Relaxed surfaces of Y2RuIr (P4/mmm)

Miller indices refer to the conventional cell with roughly a = 3.4 Å, c = 6.8 Å. A slab's termination, or an adsorbate's site, needn't be the most stable one. Unless it was free, the lattice is the bulk crystal's, which may come from another functional.

A (110) slab (6 Ir, 6 Ru and 12 Y atoms), relaxed in r2SCAN:
24
Lattice="4.8177 0 0 0 6.7883 0 0 0 27.3442" pbc="T T F"
Y 2.409 1.725 7.614
Y 2.409 5.064 7.614
Ru 0 0 7.793
Ir 0 3.394 7.803
Ru 2.409 0 10.012
Ir 2.409 3.394 10.002
Y 0 1.687 10.06
Y 0 5.101 10.06
Ru 0 0 12.481
Y 2.409 1.685 12.459
Ir 0 3.394 12.49
Y 2.409 5.103 12.459
Ru 2.409 0 14.864
Y 0 1.685 14.885
Ir 2.409 3.394 14.854
Y 0 5.103 14.885
Ru 0 0 17.332
Y 2.409 1.687 17.285
Ir 0 3.394 17.342
Y 2.409 5.101 17.285
Ir 2.409 3.394 19.541
Ru 2.409 0 19.551
Y 0 1.725 19.73
Y 0 5.064 19.73

A (102) slab (7 Ir, 7 Ru and 14 Y atoms), relaxed in r2SCAN:
28
Lattice="3.4066 0 0 0 9.6177 0 0 0 29.7485" pbc="T T F"
Y 0 1.304 7.628
Y 0 6.106 7.628
Ir 1.703 3.778 7.838
Ru 1.703 8.58 7.789
Ir 1.703 1.259 10.017
Ru 1.703 6.096 10.036
Y 0 3.675 10.078
Y 0 8.475 10.057
Y 0 1.226 12.471
Ru 1.703 3.631 12.48
Y 0 6.03 12.456
Ir 1.703 8.443 12.488
Ru 1.703 1.171 14.874
Y 0 3.571 14.861
Ir 1.703 5.98 14.874
Y 0 8.389 14.887
Y 0 1.117 17.277
Ir 1.703 3.518 17.26
Y 0 5.931 17.293
Ru 1.703 8.329 17.269
Ir 1.703 1.084 19.732
Y 0 3.485 19.691
Ru 1.703 5.864 19.713
Y 0 8.285 19.671
Ir 1.703 8.183 21.911
Ru 1.703 3.381 21.96
Y 0 1.038 22.12
Y 0 5.854 22.12

A (112) slab (14 Ir, 14 Ru and 28 Y atoms), relaxed in r2SCAN with the first 24 atoms held:
56
Lattice="4.8177 0 0 0 16.6482 0 0 0 28.0776" pbc="T T F"
Y 2.409 2.77 11.597
Y 0 6.907 11.579
Y 2.409 11.094 11.597
Y 0 15.231 11.579
Ru 0 4.142 12.57
Ir 2.409 8.304 12.57
Ru 0 12.466 12.57
Ir 2.409 16.628 12.57
Y 2.409 5.513 13.543
Y 2.409 13.837 13.543
Y 0 1.376 13.561
Y 0 9.7 13.561
Ru 2.409 2.747 14.534
Ir 0 6.91 14.534
Ru 2.409 11.072 14.534
Ir 0 15.234 14.534
Y 0 4.119 15.508
Y 2.409 8.306 15.526
Y 0 12.443 15.508
Y 2.409 16.63 15.526
Ru 0 1.353 16.499
Ir 2.409 5.515 16.499
Ru 0 9.677 16.499
Ir 2.409 13.839 16.499
Y 0.009 1.42 7.717
Y 2.416 5.524 7.716
Y 0.009 9.744 7.717
Y 2.416 13.848 7.716
Ir 2.418 2.792 8.703
Ru 0.009 6.951 8.715
Ir 2.418 11.116 8.703
Ru 0.009 15.275 8.715
Y 0.005 4.175 9.637
Y 2.414 8.317 9.642
Y 0.005 12.499 9.637
Y 2.414 16.641 9.642
Ir 0.004 1.378 10.548
Ir 0.004 9.702 10.548
Ru 2.412 5.554 10.568
Ru 2.412 13.878 10.568
Y 2.227 2.78 17.534
Y 0.179 6.855 17.481
Y 2.227 11.104 17.534
Y 0.179 15.179 17.481
Ir 3.175 5.272 18.934
Ir 3.175 13.596 18.934
Ru 4.148 0.999 18.956
Ir 4.681 3.32 19.034
Ru 4.148 9.324 18.956
Ir 4.681 11.644 19.034
Ru 3.784 7.312 20.044
Ru 3.784 15.636 20.044
Y 1.534 0.743 20.461
Y 1.534 9.067 20.461
Y 1.031 5.291 20.642
Y 1.031 13.615 20.642

A (101) slab (10 Ir, 10 Ru and 20 Y atoms), relaxed in r2SCAN:
40
Lattice="3.4066 0 0 0 15.1902 0 0 0 30.5236" pbc="T T F"
Y 0 11.559 8.073
Ru 1.703 13.747 8.244
Y 0 4.385 8.457
Ir 1.703 2.503 9.349
Ir 1.703 9.852 9.387
Y 0 0.219 9.808
Y 0 7.634 9.797
Ru 1.703 12.968 10.451
Ru 1.703 5.362 10.561
Y 0 10.669 11.489
Y 0 3.106 11.571
Ir 1.703 8.336 12.12
Ir 1.703 0.786 12.194
Y 0 6.106 12.933
Y 0 13.722 12.927
Ru 1.703 11.424 13.71
Ru 1.703 3.829 13.798
Y 0 9.085 14.487
Y 0 1.502 14.553
Ir 1.703 6.809 15.262
Ir 1.703 14.404 15.262
Y 0 4.533 16.037
Y 0 12.115 15.97
Ru 1.703 9.788 16.725
Ru 1.703 2.193 16.813
Y 0 7.511 17.59
Y 0 15.086 17.596
Ir 1.703 12.831 18.33
Ir 1.703 5.281 18.404
Y 0 2.948 19.034
Y 0 10.511 18.953
Ru 1.703 8.255 19.963
Ru 1.703 0.649 20.073
Y 0 5.983 20.726
Y 0 13.399 20.715
Ir 1.703 3.766 21.137
Ir 1.703 11.114 21.175
Y 0 9.232 22.067
Ru 1.703 15.061 22.28
Y 0 2.058 22.45

A (211) slab (14 Ir, 14 Ru and 28 Y atoms), relaxed in r2SCAN:
56
Lattice="7.6174 0 0 1.5235 13.9142 0 0 0 25.7056" pbc="T T F"
Y 1.83 2.709 7.97
Y 6.782 9.754 8.069
Ru 7.609 0.25 8.362
Y 3.848 12.798 8.416
Ir 4.108 4.187 8.742
Y 6.24 6.03 8.728
Ir 1.313 11.475 8.695
Ru 3.622 1.067 9.304
Ru 8.298 7.917 9.28
Y 6.14 2.619 9.406
Y 3.141 9.542 9.448
Ir 0.714 4.389 9.912
Ir 5.354 11.141 10.019
Y 2.984 6.246 10.125
Y 7.352 13.16 10.171
Ru 0.859 1.071 10.32
Ru 5.391 8.113 10.527
Y 3.076 3.024 11.101
Y 7.717 9.922 11.131
Ir 5.368 4.853 11.316
Ir 2.36 11.759 11.283
Y 7.607 6.627 11.731
Y 4.508 13.56 11.758
Ru 5.335 1.513 12.044
Ru 2.35 8.435 12.062
Y 7.602 3.324 12.528
Y 4.585 10.24 12.595
Ir 2.285 5.147 12.853
Ir 6.856 12.104 12.853
Y 7.603 0.053 13.11
Y 4.586 6.969 13.178
Ru 2.221 1.859 13.643
Ru 6.853 8.78 13.661
Y 1.586 10.648 13.948
Y 4.581 3.666 13.975
Ir 6.82 5.44 14.39
Ir 3.734 12.449 14.422
Y 4.471 0.371 14.574
Y 1.494 7.269 14.605
Ru 6.797 2.18 15.178
Ru 3.712 9.222 15.385
Y 6.36 11.047 15.534
Y 1.587 4.047 15.581
Ir 8.357 13.066 15.687
Ir 3.857 5.904 15.794
Y 1.43 0.751 16.258
Y 6.048 7.674 16.299
Ru 3.89 2.377 16.426
Ru 8.566 9.227 16.401
Y 5.948 4.263 16.978
Ir 8.08 6.106 16.964
Ir 4.781 12.732 17.01
Ru 4.578 10.044 17.343
Y 2.246 11.409 17.29
Y 5.406 0.539 17.637
Y 2.74 7.584 17.736

A (111) slab (14 Ir, 14 Ru and 28 Y atoms), relaxed in r2SCAN:
56
Lattice="7.5951 0 0 -3.0559 9.1379 0 0 0 31.191" pbc="T T F"
Ir 3.12 0.995 7.885
Y 2.815 3.685 8.277
Y 1.476 7.849 8.265
Ru 5.256 1.747 8.889
Ru 3.762 6.337 9.005
Y 0.155 0.095 9.16
Y -1.417 4.566 9.23
Ir -0.717 7.33 9.933
Ir 0.753 2.831 9.956
Y 3.075 1.018 10.57
Y 1.526 5.583 10.63
Ru 3.836 3.826 10.997
Ru 2.331 8.384 10.996
Y 6.088 2.023 11.582
Y 4.564 6.611 11.577
Ir 0.743 0.246 12.128
Ir -0.793 4.808 12.169
Y 1.517 3.032 12.787
Y -0.013 7.622 12.779
Ru 3.809 1.271 13.349
Ru 2.27 5.838 13.344
Y 4.53 4.055 13.868
Y 3.01 8.623 13.865
Ir 6.807 2.277 14.469
Ir 5.288 6.844 14.459
Y 1.505 0.499 15.036
Y -0.026 5.072 15.042
Ru 2.241 3.291 15.597
Ru 0.725 7.861 15.594
Y 2.992 6.08 16.149
Y 4.518 1.515 16.155
Ir 5.274 4.308 16.732
Ir 3.754 8.875 16.723
Y -0.044 2.529 17.326
Y -1.563 7.097 17.323
Ru 2.213 0.743 17.843
Ru 0.696 5.314 17.847
Y 2.979 3.53 18.412
Y 1.449 8.12 18.404
Ir 3.76 6.344 19.022
Ir 5.279 1.768 19.063
Y 5.998 4.541 19.614
Y 4.473 9.129 19.609
Ru 0.635 2.768 20.195
Ru -0.869 7.326 20.194
Y 2.947 0.996 20.621
Y 1.44 5.569 20.561
Ir 2.213 8.321 21.235
Ir 3.684 3.822 21.258
Y 5.868 1.919 22.031
Y 4.383 6.586 21.961
Ru -0.796 4.815 22.186
Ru 0.766 0.267 22.302
Y 1.491 3.303 22.926
Y 0.151 7.467 22.914
Ir 2.902 1.019 23.306

A (103) slab (14 Ir, 14 Ru and 28 Y atoms), relaxed in r2SCAN:
56
Lattice="6.8132 0 0 0 12.2689 0 0 0 28.4939" pbc="T T F"
Ir 1.703 1.045 7.917
Y 0.033 3.141 8.193
Y 3.373 3.141 8.193
Ru 1.703 5.34 8.875
Ru 5.11 5.333 8.868
Y 0.002 7.613 9.041
Y 3.404 7.613 9.041
Ir 1.703 9.833 9.72
Ir 5.11 9.855 9.73
Y 0.002 12.238 9.807
Y 3.405 12.238 9.807
Ru 1.703 2.441 10.449
Ru 5.11 2.419 10.369
Y 3.414 4.76 11.065
Y 6.805 4.76 11.065
Ir 1.703 7.101 11.447
Ir 5.11 7.104 11.451
Y 3.407 9.438 11.924
Y 6.813 9.438 11.924
Ru 1.703 11.818 12.26
Ru 5.11 11.814 12.283
Y 3.411 1.843 12.741
Y 6.809 1.843 12.741
Ir 1.703 4.189 13.375
Ir 5.11 4.191 13.406
Y 3.407 6.572 13.851
Y 6.813 6.572 13.851
Ru 1.703 8.927 14.241
Ru 5.11 8.935 14.253
Y 0.001 11.289 14.643
Y 3.406 11.289 14.643
Ir 1.703 1.401 15.088
Ir 5.11 1.403 15.119
Y 0.005 3.75 15.753
Y 3.402 3.75 15.753
Ru 1.703 6.047 16.211
Ru 5.11 6.043 16.234
Y 0.001 8.423 16.57
Y 3.406 8.423 16.57
Ir 1.703 10.757 17.042
Ir 5.11 10.76 17.047
Y 0.008 0.832 17.429
Y 3.399 0.832 17.429
Ru 5.11 3.151 18.045
Ru 1.703 3.174 18.125
Y 3.409 5.623 18.686
Y 6.811 5.623 18.686
Ir 1.703 8.006 18.764
Ir 5.11 8.028 18.774
Y 3.409 10.248 19.452
Y 6.811 10.248 19.452
Ru 1.703 0.259 19.625
Ru 5.11 0.253 19.618
Y 3.44 2.451 20.301
Y 6.78 2.451 20.301
Ir 5.11 4.548 20.577

A (212) slab (8 Ir, 8 Ru and 16 Y atoms), relaxed in r2SCAN:
32
Lattice="7.5951 0 0 -1.528 7.4626 0 0 0 25.042" pbc="T T F"
Y 1.512 0.387 7.697
Y 4.429 4.148 7.668
Ru 6.871 2.137 8.015
Ir 2.252 6.011 7.973
Y 4.648 0.921 8.998
Ir 2.381 2.754 9.046
Y 0.079 4.591 8.966
Ru 5.388 6.522 9.011
Ru 5.329 3.437 10.361
Ir 0.743 7.141 10.387
Y 0.008 1.554 10.506
Y 3.043 5.298 10.497
Ru 5.299 0.318 11.827
Y 3.059 2.154 11.798
Ir 0.736 4.064 11.792
Y 6.078 5.887 11.771
Ir 0.747 0.905 13.25
Y 6.02 2.815 13.244
Ru 3.779 4.651 13.215
Y 1.472 6.544 13.271
Y 1.475 3.415 14.536
Y 4.507 7.133 14.545
Ru 3.749 1.532 14.681
Ir -0.788 5.29 14.655
Ir 6.697 2.214 15.996
Y 4.431 4.048 16.044
Ru 2.163 5.909 16.031
Y 1.405 0.378 16.076
Ru 2.207 2.832 17.027
Ir 5.299 6.42 17.069
Y -0.028 4.582 17.345
Y 4.65 0.821 17.374

A (114) slab (8 Ir, 8 Ru and 16 Y atoms), relaxed in r2SCAN:
32
Lattice="4.8177 0 0 0 11.7865 0 0 0 25.0368" pbc="T T F"
Y 0 1.15 7.73
Y 0 7.016 7.717
Ir 0 4.189 7.972
Ru 0 9.986 8.042
Y 2.409 4.869 8.963
Ru 2.409 7.87 9.047
Y 2.409 10.745 8.986
Ir 2.409 1.888 9.094
Ir 0 0.032 10.401
Ru 0 5.933 10.413
Y 0 2.987 10.502
Y 0 8.859 10.497
Y 2.409 0.948 11.808
Ru 2.409 3.937 11.827
Y 2.409 6.827 11.764
Ir 2.409 9.829 11.835
Ru 0 1.913 13.209
Y 0 4.902 13.229
Ir 0 7.807 13.202
Y 0 10.81 13.273
Y 2.409 2.863 14.535
Y 2.409 8.778 14.54
Ir 2.409 5.818 14.636
Ru 2.409 11.703 14.624
Ir 0 3.962 15.943
Ru 0 9.766 15.99
Y 0 0.981 16.074
Y 0 6.891 16.051
Ru 2.409 7.65 16.994
Ir 2.409 1.661 17.064
Y 2.409 4.7 17.306
Y 2.409 10.62 17.32

A (210) slab (14 Ir, 14 Ru and 28 Y atoms), relaxed in r2SCAN:
56
Lattice="7.6174 0 0 0 13.5765 0 0 0 25.9644" pbc="T T F"
Y 0.47 4.908 7.829
Y 0.47 8.668 7.829
Ru 2.299 6.788 8.641
Ir 2.654 3.38 8.739
Ir 2.654 10.197 8.739
Y 4.988 1.821 8.889
Y 4.988 11.755 8.889
Ru 2.859 0 9.008
Y 4.661 5.152 9.184
Y 4.661 8.424 9.184
Ru 7.011 6.788 9.855
Ir 6.875 3.622 9.961
Ir 6.875 9.954 9.961
Ru 6.709 0 10.063
Y 1.364 1.772 10.535
Y 1.364 11.804 10.535
Y 1.615 5.127 10.849
Y 1.615 8.449 10.849
Ru 3.812 0 11.132
Ir 3.87 3.393 11.414
Ir 3.87 10.183 11.414
Ru 3.907 6.788 11.505
Y 6.046 1.72 12.174
Y 6.046 11.856 12.174
Y 6.137 5.125 12.325
Y 6.137 8.452 12.325
Ru 0.733 0 12.852
Ir 0.762 3.394 12.982
Ir 0.762 10.182 12.982
Ru 0.79 6.788 13.113
Y 3.004 1.663 13.639
Y 3.004 11.913 13.639
Y 3.095 5.068 13.79
Y 3.095 8.509 13.79
Ru 5.234 0 14.459
Ir 5.271 3.395 14.55
Ir 5.271 10.181 14.55
Ru 5.329 6.788 14.832
Y 7.526 1.661 15.116
Y 7.526 11.916 15.116
Y 0.16 5.016 15.429
Y 0.16 8.561 15.429
Ru 2.432 6.788 15.901
Ir 2.266 3.166 16.003
Ir 2.266 10.41 16.003
Ru 2.13 0 16.109
Y 4.48 1.636 16.78
Y 4.48 11.94 16.78
Ru 6.282 6.788 16.957
Y 4.153 4.967 17.076
Y 4.153 8.61 17.076
Ir 6.487 3.408 17.225
Ir 6.487 10.168 17.225
Ru 6.842 0 17.324
Y 1.054 1.88 18.135
Y 1.054 11.697 18.135

A (113) slab (14 Ir, 14 Ru and 28 Y atoms), relaxed in r2SCAN:
56
Lattice="9.6354 0 0 2.4088 9.9148 0 0 0 26.8447" pbc="T T F"
Y 2.143 5.279 8.009
Y 7.201 5.364 8.123
Ru 3.06 7.768 8.067
Ir 7.162 2.64 8.716
Ir 2.31 2.606 8.76
Y 4.942 9.581 8.841
Y 9.747 9.395 8.853
Ru 4.739 6.521 9.301
Ru 9.613 6.451 9.348
Y 4.766 3.473 9.613
Y 9.566 3.424 9.69
Ir 9.669 0.512 10.137
Ir 4.912 0.551 10.18
Y 7.247 7.618 10.547
Y 2.415 7.569 10.627
Ru 7.201 4.729 10.908
Ru 2.394 4.663 10.972
Y 2.417 1.766 11.412
Y 7.218 1.77 11.376
Ir 4.865 8.759 11.74
Ir 9.642 8.773 11.712
Y 4.827 5.799 12.158
Y 9.623 5.801 12.167
Ru 4.814 2.92 12.59
Ru 9.624 2.906 12.594
Y 2.415 9.896 13.012
Y 7.24 9.901 13.031
Ir 2.409 6.971 13.422
Ir 7.227 6.971 13.422
Y 2.403 4.047 13.832
Y 7.213 4.042 13.814
Ru 2.42 1.123 14.251
Ru 7.23 1.109 14.255
Y 4.83 8.142 14.678
Y 9.626 8.143 14.686
Ir 4.811 5.17 15.132
Ir 9.588 5.184 15.104
Y 9.627 2.263 15.433
Y 4.826 2.258 15.469
Ru 7.252 9.213 15.937
Ru 2.424 9.28 15.873
Y 2.403 6.374 16.218
Y 7.206 6.325 16.298
Ir 2.375 3.516 16.708
Ir 7.132 3.477 16.664
Y 2.478 0.605 17.155
Y 7.278 0.555 17.232
Ru 9.714 7.421 17.544
Ru 4.84 7.492 17.496
Y 9.511 4.362 18.004
Y 4.706 4.548 17.992
Ir 4.882 1.388 18.128
Ir 9.735 1.422 18.085
Y 7.252 8.579 18.722
Ru 1.758 6.175 18.777
Y 2.674 8.664 18.836

A (101) slab (15 Ir, 15 Ru and 30 Y atoms), relaxed in r2SCAN with the first 24 atoms held:
60
Lattice="7.5951 0 0 0 10.2199 0 0 0 29.7555" pbc="T T F"
Y 6.042 0 12.203
Y 6.042 3.407 12.203
Y 6.042 6.813 12.203
Ru 3.775 1.703 12.971
Ru 3.775 5.11 12.971
Ru 3.775 8.517 12.971
Y 1.508 0 13.739
Y 1.508 3.407 13.739
Y 1.508 6.813 13.739
Ir 6.809 1.703 14.494
Ir 6.809 5.11 14.494
Ir 6.809 8.517 14.494
Y 4.514 0 15.248
Y 4.514 3.407 15.248
Y 4.514 6.813 15.248
Ru 2.247 1.703 16.016
Ru 2.247 5.11 16.016
Ru 2.247 8.517 16.016
Y 7.575 0 16.784
Y 7.575 3.407 16.784
Y 7.575 6.813 16.784
Ir 5.281 1.703 17.538
Ir 5.281 5.11 17.538
Ir 5.281 8.517 17.538
Y 4.337 0 7.708
Y 4.33 3.406 7.707
Y 4.33 6.814 7.707
Ir 2.39 1.702 8.606
Ir 2.385 5.11 8.603
Ir 2.39 8.518 8.606
Y 0.044 0 9.083
Y 0.042 3.406 9.082
Y 0.042 6.814 9.082
Ru 5.348 1.704 9.788
Ru 5.348 5.11 9.784
Ru 5.348 8.516 9.788
Y 3.052 0 10.767
Y 3.05 3.407 10.766
Y 3.05 6.813 10.766
Ir 0.705 1.704 11.381
Ir 0.705 5.11 11.381
Ir 0.705 8.516 11.381
Y 2.99 0 18.164
Y 2.978 3.42 18.345
Y 2.978 6.799 18.345
Ru 0.695 1.566 19.031
Ru 0.654 5.11 18.98
Ru 0.695 8.654 19.031
Y 6.052 0 19.937
Y 6.209 3.368 19.893
Y 6.209 6.852 19.893
Ir 3.751 1.585 20.34
Ir 3.751 8.634 20.34
Ir 4.102 5.11 20.474
Ru 1.463 2.821 21.025
Ru 1.463 7.399 21.025
Ru 1.651 5.11 21.226
Y 1.705 0 21.455
Y 3.745 3.215 22.442
Y 3.745 7.004 22.442
